Relaxed crystal structures

Cu3O4 (Cmmm), relaxed in r2SCAN+U+rVV10:
{"group": "Cmmm", "cell": {"a": 6.022, "b": 9.87, "c": 2.799}, "sites": [["Cu", "2a", 0, 0, 0], ["Cu", "4f", 0.25, 0.25, 0.5], ["O", "8p", 0.2217, 0.1286, 0]]}

Cu23O12 (P222), relaxed in r2SCAN+U+rVV10:
{"group": "P222", "cell": {"a": 5.684, "b": 4.26, "c": 18.116}, "sites": [["Cu", "1c", 0, 0.5, 0], ["Cu", "2q", 0, 0, 0.0811], ["Cu", "2r", 0.5, 0, 0.0703], ["Cu", "4u", 0.2546, 0.5019, 0.1524], ["Cu", "2q", 0, 0, 0.2393], ["Cu", "2r", 0.5, 0, 0.2398], ["Cu", "4u", 0.25, 0.4988, 0.3265], ["Cu", "2q", 0, 0, 0.4132], ["Cu", "2r", 0.5, 0, 0.4133], ["Cu", "2l", 0.2499, 0.5, 0.5], ["O", "4u", 0.2487, 0.2721, 0.0671], ["O", "4u", 0.2505, 0.7256, 0.2401], ["O", "4u", 0.25, 0.2734, 0.4133]]}

Cu19O10 (P2/m), relaxed in r2SCAN+U+rVV10:
{"group": "P2/m", "cell": {"a": 5.543, "b": 15.372, "c": 4.302, "beta": 96.32}, "sites": [["Cu", "1c", 0, 0, 0.5], ["Cu", "2i", 0, 0.1076, 0], ["Cu", "2j", 0.5, 0.0857, 0], ["Cu", "4o", 0.7472, 0.1915, 0.4977], ["Cu", "2i", 0, 0.2933, 0], ["Cu", "2j", 0.5, 0.2943, 0], ["Cu", "4o", 0.7499, 0.3973, 0.5005], ["Cu", "1b", 0, 0.5, 0], ["Cu", "1e", 0.5, 0.5, 0], ["O", "4o", 0.7786, 0.0882, 0.2876], ["O", "4o", 0.7277, 0.2945, 0.7179], ["O", "2n", 0.7715, 0.5, 0.2815]]}

Cu2O (C2/m), relaxed in r2SCAN+U+rVV10:
{"group": "C2/m", "cell": {"a": 37.793, "b": 5.853, "c": 4.156, "beta": 95.08}, "sites": [["Cu", "2a", 0, 0, 0], ["Cu", "2b", 0, 0.5, 0], ["Cu", "4i", 0.0822, 0, 0.0498], ["Cu", "4i", 0.1625, 0, 0.1286], ["Cu", "4i", 0.24, 0, 0.1837], ["Cu", "4i", 0.3287, 0, 0.8524], ["Cu", "4i", 0.4154, 0, 0.9527], ["Cu", "8j", 0.0416, 0.2504, 0.5319], ["Cu", "8j", 0.1244, 0.2518, 0.5724], ["Cu", "8j", 0.204, 0.2506, 0.7053], ["O", "4i", 0.0417, 0, 0.2653], ["O", "4i", 0.1228, 0, 0.8356], ["O", "4i", 0.2012, 0, 0.4313], ["O", "4i", 0.285, 0, 0.0228], ["O", "4i", 0.3731, 0, 0.6964], ["O", "4i", 0.4584, 0, 0.1999]]}

Cu2O (Cccm), relaxed in r2SCAN+U+rVV10:
{"group": "Cccm", "cell": {"a": 4.139, "b": 38.722, "c": 5.881}, "sites": [["Cu", "4c", 0, 0, 0], ["Cu", "4e", 0.25, 0.25, 0], ["Cu", "8h", 0, 0.3019, 0.25], ["Cu", "8h", 0, 0.3787, 0.25], ["Cu", "8h", 0, 0.4595, 0.25], ["Cu", "8l", 0.0011, 0.081, 0], ["Cu", "8l", 0.0141, 0.8371, 0], ["O", "8l", 0.2323, 0.2025, 0], ["O", "8l", 0.2338, 0.0405, 0], ["O", "8l", 0.2336, 0.8786, 0]]}

Cu2O (Ima2), relaxed in r2SCAN+U+rVV10:
{"group": "Ima2", "cell": {"a": 5.887, "b": 4.131, "c": 37.672}, "sites": [["Cu", "4a", 0, 0, 0], ["Cu", "4a", 0, 0, 0.0745], ["Cu", "4a", 0, 0, 0.158], ["Cu", "4a", 0, 0, 0.2412], ["Cu", "4a", 0, 0, 0.3246], ["Cu", "4a", 0, 0, 0.4075], ["Cu", "4b", 0.25, 0, 0.6996], ["Cu", "4b", 0.25, 0.0035, 0.866], ["Cu", "4b", 0.25, 0.0082, 0.532], ["Cu", "4b", 0.25, 0.5001, 0.2828], ["Cu", "4b", 0.25, 0.5012, 0.1163], ["Cu", "4b", 0.25, 0.5693, 0.4455], ["O", "4b", 0.25, 0.2293, 0.9081], ["O", "4b", 0.25, 0.2319, 0.5747], ["O", "4b", 0.25, 0.2337, 0.7412], ["O", "4b", 0.25, 0.7318, 0.9908], ["O", "4b", 0.25, 0.7331, 0.3245], ["O", "4b", 0.25, 0.7338, 0.158]]}

Cu2O (C2/m), relaxed in r2SCAN+U+rVV10:
{"group": "C2/m", "cell": {"a": 39.875, "b": 5.808, "c": 4.021, "beta": 87.85}, "sites": [["Cu", "2a", 0, 0, 0], ["Cu", "2d", 0, 0.5, 0.5], ["Cu", "8j", 0.0506, 0.2508, 0.2308], ["Cu", "4i", 0.0857, 0, 0.7001], ["Cu", "4i", 0.5869, 0, 0.7201], ["Cu", "8j", 0.1272, 0.2516, 0.1932], ["Cu", "4i", 0.1653, 0, 0.7097], ["Cu", "4i", 0.6715, 0, 0.7157], ["Cu", "8j", 0.2054, 0.2511, 0.235], ["Cu", "4i", 0.2419, 0, 0.6704], ["O", "4i", 0.0462, 0, 0.9528], ["O", "4i", 0.5463, 0, 0.5153], ["O", "4i", 0.1267, 0, 0.4706], ["O", "4i", 0.6286, 0, 0.9091], ["O", "4i", 0.2036, 0, 0.9522], ["O", "4i", 0.714, 0, 0.5132]]}

Cu2O (Aem2), relaxed in r2SCAN+U:
{"group": "Aem2", "cell": {"a": 4.098, "b": 6.003, "c": 38.85}, "sites": [["Cu", "4a", 0, 0, 0.0083], ["Cu", "4a", 0, 0, 0.0808], ["Cu", "4a", 0, 0, 0.1577], ["Cu", "4b", 0.5, 0, 0.2611], ["Cu", "4b", 0.5, 0, 0.3377], ["Cu", "4b", 0.5, 0, 0.4183], ["Cu", "4c", 0.5055, 0.25, 0.0398], ["Cu", "4c", 0.5115, 0.25, 0.1223], ["Cu", "4c", 0.2498, 0.25, 0.2094], ["Cu", "4c", 0.9876, 0.25, 0.2964], ["Cu", "4c", 0.0032, 0.25, 0.3779], ["Cu", "4c", 0.9377, 0.25, 0.4556], ["O", "4c", 0.2611, 0.25, -0.0001], ["O", "4c", 0.7368, 0.25, 0.081], ["O", "4c", 0.2612, 0.25, 0.1619], ["O", "4c", 0.2386, 0.25, 0.2569], ["O", "4c", 0.762, 0.25, 0.3377], ["O", "4c", 0.2339, 0.25, 0.4188]]}

Cu2O (C2/m), relaxed in r2SCAN+U+rVV10:
{"group": "C2/m", "cell": {"a": 61.856, "b": 5.908, "c": 4.193, "beta": 93.34}, "sites": [["Cu", "2a", 0, 0, 0], ["Cu", "2b", 0, 0.5, 0], ["Cu", "8j", 0.025, 0.25, 0.521], ["Cu", "4i", 0.0499, 0, 0.0407], ["Cu", "4i", 0.5501, 0, 0.0408], ["Cu", "8j", 0.075, 0.25, 0.5607], ["Cu", "4i", 0.0998, 0, 0.083], ["Cu", "4i", 0.6002, 0, 0.0839], ["Cu", "8j", 0.125, 0.2504, 0.6033], ["Cu", "4i", 0.1492, 0, 0.1101], ["Cu", "4i", 0.651, 0, 0.1071], ["Cu", "8j", 0.1747, 0.2519, 0.6207], ["Cu", "4i", 0.1973, 0, 0.1642], ["Cu", "4i", 0.7032, 0, 0.1807], ["Cu", "8j", 0.2223, 0.2503, 0.7295], ["Cu", "4i", 0.2436, 0, 0.1981], ["O", "4i", 0.025, 0, 0.2601], ["O", "4i", 0.525, 0, 0.782], ["O", "4i", 0.0749, 0, 0.8215], ["O", "4i", 0.5751, 0, 0.2998], ["O", "4i", 0.1248, 0, 0.343], ["O", "4i", 0.6252, 0, 0.8652], ["O", "4i", 0.1735, 0, 0.8776], ["O", "4i", 0.6765, 0, 0.3577], ["O", "4i", 0.2204, 0, 0.4621], ["O", "4i", 0.7294, 0, 0.9893]]}

Cu2O (Pbcm), relaxed in r2SCAN+U+rVV10:
{"group": "Pbcm", "cell": {"a": 3.935, "b": 13.42, "c": 5.726}, "sites": [["Cu", "8e", 0.7994, 0.1344, 0.0002], ["Cu", "4d", 0.3503, 0.0232, 0.25], ["Cu", "4d", 0.3031, 0.2653, 0.25], ["O", "4d", 0.0975, 0.1412, 0.25], ["O", "4d", 0.4921, 0.8898, 0.25]]}
